Relaxed structures: R-3c Al2O3(0001) on R3m InSe(0001)

3 cells of Al2O3(0001) on 4 of InSe(0001), with [1-100] along [1-210]; the film is strained by −2.2% and −2.2% in the plane and +1.2% along its normal. The learned potential PET-MAD placed the film on the substrate, for up to three pairs of terminations. DFT then relaxed up to 6 Å on each side of the interface, with the rest of the substrate held and the rest of the film rigid, and the same atoms of each slab alone.

The interface (48 Al, 24 In, 72 O and 24 Se atoms), relaxed in r2SCAN+rVV10:
168
Lattice="8.044 0 0 -4.022 6.9663 0 0 0 53.76" pbc="T T F"
Se 0.005 0.006 6.521
Se 4.027 0.006 6.521
Se -2.006 3.489 6.521
Se 2.016 3.489 6.521
In 0.005 2.328 7.794
In 4.027 2.328 7.794
In -2.006 5.812 7.794
In 2.016 5.812 7.794
In 0 2.322 10.59
In 4.022 2.322 10.59
In -2.011 5.805 10.59
In 2.011 5.805 10.59
Se 0 0 11.86
Se 4.022 0 11.86
Se -2.011 3.483 11.86
Se 2.011 3.483 11.86
Se 0 2.322 14.965
Se 4.022 2.322 14.965
Se -2.011 5.805 14.965
Se 2.011 5.805 14.965
In 2.011 1.161 16.234
In 6.033 1.161 16.234
In 0 4.644 16.234
In 4.022 4.644 16.234
In 2.011 1.161 19.022
In 6.033 1.161 19.022
In 0 4.644 19.022
In 4.022 4.644 19.022
Se 0 2.322 20.293
Se 4.022 2.322 20.293
Se -2.011 5.805 20.293
Se 2.011 5.805 20.293
Se 2.011 1.161 23.397
Se 6.033 1.161 23.397
Se 0 4.644 23.397
Se 4.022 4.644 23.397
In 6.027 3.482 24.641
In 0.007 0.007 24.666
In 2.004 3.487 24.676
In -0.001 6.96 24.669
In 5.973 3.434 27.4
In 8.039 -0.001 27.458
In 2.03 3.491 27.473
In 0.029 6.96 27.462
Se 2.068 1.173 28.719
Se 6.042 1.152 28.738
Se -0.076 4.584 28.682
Se 4.033 4.651 28.723
Al -0.835 4.057 31.336
Al 3.131 1.698 31.37
Al 3.165 6.356 31.59
O 3.131 0.05 31.695
O 0.604 0.199 31.674
O 5.761 0.252 31.706
O -0.902 2.404 31.681
O 4.588 2.495 31.664
O 1.744 2.583 31.702
O 3.119 4.692 31.712
O 0.596 4.83 31.75
O -2.264 4.883 31.683
Al 0.476 1.727 32.612
Al 4.51 4.019 32.605
Al 0.474 6.361 32.639
Al 5.832 1.724 32.852
Al 1.819 4.028 32.889
Al -2.192 6.355 32.861
O 4.508 0.843 33.879
O 1.729 0.983 33.872
O 7.262 0.984 33.853
O 0.483 3.154 33.889
O 3.249 3.314 33.881
O 5.748 3.306 33.869
O 4.501 5.492 33.856
O -0.78 5.644 33.889
O 1.741 5.633 33.885
Al 3.16 1.71 34.76
Al -0.864 4.036 34.758
Al 3.163 6.36 34.775
Al 0.483 1.716 35.203
Al 4.499 4.031 35.203
Al 0.478 6.358 35.212
O 0.377 0.107 36.073
O 5.943 0.105 36.073
O 3.161 0.283 36.072
O 1.921 2.427 36.073
O 4.399 2.429 36.073
O -0.861 2.605 36.072
O -2.101 4.749 36.073
O 0.377 4.751 36.073
O 3.161 4.927 36.072
Al 5.842 1.713 36.937
Al 1.82 4.035 36.937
Al -2.202 6.357 36.937
Al 3.161 1.713 37.392
Al -0.861 4.035 37.392
Al 3.161 6.357 37.392
O 1.819 0.821 38.257
O 4.604 0.997 38.256
O 7.081 0.999 38.256
O 5.841 3.143 38.257
O 0.582 3.319 38.256
O 3.059 3.321 38.256
O 1.819 5.465 38.257
O -0.963 5.643 38.256
O 4.604 5.641 38.256
Al 0.479 1.713 39.123
Al 4.501 4.035 39.123
Al 0.479 6.357 39.123
Al 5.842 1.713 39.575
Al 1.82 4.035 39.575
Al -2.202 6.357 39.575
O 3.262 0.105 40.441
O 5.74 0.107 40.442
O 0.48 0.283 40.441
O -0.76 2.427 40.441
O 1.718 2.429 40.442
O 4.502 2.605 40.441
O 3.262 4.749 40.441
O -2.304 4.751 40.442
O 0.48 4.927 40.441
Al 3.161 1.713 41.306
Al -0.861 4.035 41.306
Al 3.161 6.357 41.306
Al 0.479 1.713 41.761
Al 4.501 4.035 41.761
Al 0.479 6.357 41.761
O 7.182 0.821 42.625
O 1.922 0.997 42.624
O 4.4 0.999 42.624
O 3.16 3.143 42.625
O 0.377 3.321 42.624
O 5.944 3.319 42.624
O -0.862 5.465 42.625
O 1.922 5.641 42.624
O 4.399 5.643 42.624
Al 5.842 1.713 43.495
Al 1.82 4.035 43.495
Al -2.202 6.357 43.495
Al 3.161 1.712 43.931
Al -0.861 4.034 43.931
Al 3.161 6.356 43.931
O 0.565 0.119 44.82
O 3.078 0.113 44.82
O 5.839 0.261 44.82
O -0.944 2.435 44.82
O 4.587 2.441 44.82
O 1.817 2.583 44.82
O 0.565 4.763 44.82
O 3.078 4.757 44.82
O -2.205 4.905 44.82
Al 0.479 1.713 45.83
Al 4.501 4.035 45.83
Al 0.479 6.357 45.83
Al 5.842 1.713 46.079
Al 1.82 4.035 46.079
Al -2.202 6.357 46.079
O 1.706 0.919 47
O 4.575 0.851 46.998
O 7.221 1.048 46.999
O 0.553 3.173 46.998
O 5.728 3.241 47
O 3.199 3.37 46.999
O 4.574 5.495 46.998
O 1.706 5.563 47
O -0.823 5.692 46.999
Al 3.16 1.713 47.238
Al -0.862 4.035 47.238
Al 3.16 6.358 47.238

The strained slab of R-3c Al2O3(0001) alone (48 Al and 72 O atoms), relaxed in r2SCAN+rVV10:
120
Lattice="8.044 0 0 -4.022 6.9663 0 0 0 28.8" pbc="T T F"
Al 3.157 1.701 6.529
Al -0.865 4.023 6.529
Al 3.157 6.345 6.529
O 3.119 0.044 6.745
O 0.589 0.174 6.745
O 5.763 0.24 6.745
O -0.903 2.366 6.745
O 4.611 2.496 6.745
O 1.741 2.562 6.745
O 3.119 4.688 6.745
O 0.589 4.818 6.745
O -2.281 4.884 6.745
Al 0.476 1.7 7.664
Al 4.498 4.022 7.664
Al 0.476 6.345 7.664
Al 5.838 1.7 7.913
Al 1.817 4.022 7.913
Al -2.206 6.345 7.913
O 4.501 0.828 8.925
O 1.73 0.972 8.925
O 7.263 0.978 8.925
O 0.479 3.151 8.925
O 3.24 3.3 8.926
O 5.752 3.295 8.925
O 4.501 5.473 8.925
O -0.782 5.622 8.926
O 1.73 5.617 8.925
Al 3.157 1.7 9.817
Al -0.865 4.022 9.817
Al 3.157 6.345 9.817
Al 0.476 1.7 10.254
Al 4.498 4.022 10.254
Al 0.476 6.344 10.254
O 0.374 0.094 11.125
O 5.94 0.092 11.125
O 3.158 0.27 11.124
O 1.918 2.414 11.125
O 4.396 2.416 11.125
O -0.864 2.592 11.124
O -2.104 4.737 11.125
O 0.374 4.738 11.125
O 3.158 4.915 11.124
Al 5.839 1.7 11.989
Al 1.817 4.022 11.989
Al -2.205 6.344 11.989
Al 3.158 1.7 12.444
Al -0.865 4.022 12.444
Al 3.158 6.344 12.444
O 1.816 0.808 13.309
O 4.601 0.984 13.307
O 7.078 0.986 13.308
O 5.838 3.13 13.309
O 0.579 3.306 13.307
O 3.056 3.308 13.308
O 1.816 5.452 13.309
O -0.966 5.63 13.308
O 4.601 5.628 13.307
Al 0.476 1.7 14.174
Al 4.498 4.022 14.174
Al 0.476 6.344 14.174
Al 5.839 1.7 14.627
Al 1.817 4.022 14.627
Al -2.205 6.344 14.627
O 3.259 0.092 15.493
O 5.736 0.094 15.493
O 0.476 0.27 15.492
O -0.763 2.414 15.493
O 1.714 2.416 15.493
O 4.499 2.592 15.492
O -2.308 4.738 15.493
O 3.259 4.737 15.493
O 0.476 4.915 15.492
Al 3.158 1.7 16.357
Al -0.864 4.022 16.357
Al 3.158 6.344 16.357
Al 0.476 1.7 16.812
Al 4.498 4.022 16.812
Al 0.476 6.344 16.812
O 7.179 0.808 17.677
O 1.919 0.984 17.676
O 4.396 0.986 17.676
O 3.157 3.13 17.677
O 0.374 3.308 17.676
O 5.941 3.306 17.676
O -0.865 5.452 17.677
O 1.919 5.628 17.676
O 4.396 5.63 17.676
Al 5.839 1.7 18.546
Al 1.817 4.022 18.546
Al -2.205 6.344 18.546
Al 3.158 1.7 18.983
Al -0.864 4.022 18.983
Al 3.158 6.344 18.983
O 0.562 0.106 19.871
O 3.075 0.1 19.872
O 5.836 0.249 19.872
O -0.947 2.422 19.872
O 4.584 2.428 19.871
O 1.814 2.571 19.872
O 3.075 4.745 19.872
O 0.562 4.75 19.871
O -2.208 4.893 19.872
Al 0.476 1.7 20.882
Al 4.498 4.022 20.882
Al 0.476 6.345 20.882
Al 5.839 1.7 21.13
Al 1.817 4.022 21.13
Al -2.205 6.344 21.13
O 4.571 0.838 22.05
O 0.549 3.16 22.05
O 4.571 5.482 22.05
O 1.703 0.906 22.052
O 7.218 1.035 22.051
O 5.725 3.228 22.052
O 3.196 3.357 22.051
O 1.703 5.55 22.052
O -0.826 5.679 22.051
Al 3.157 1.701 22.29
Al -0.865 4.023 22.29
Al 3.157 6.345 22.29
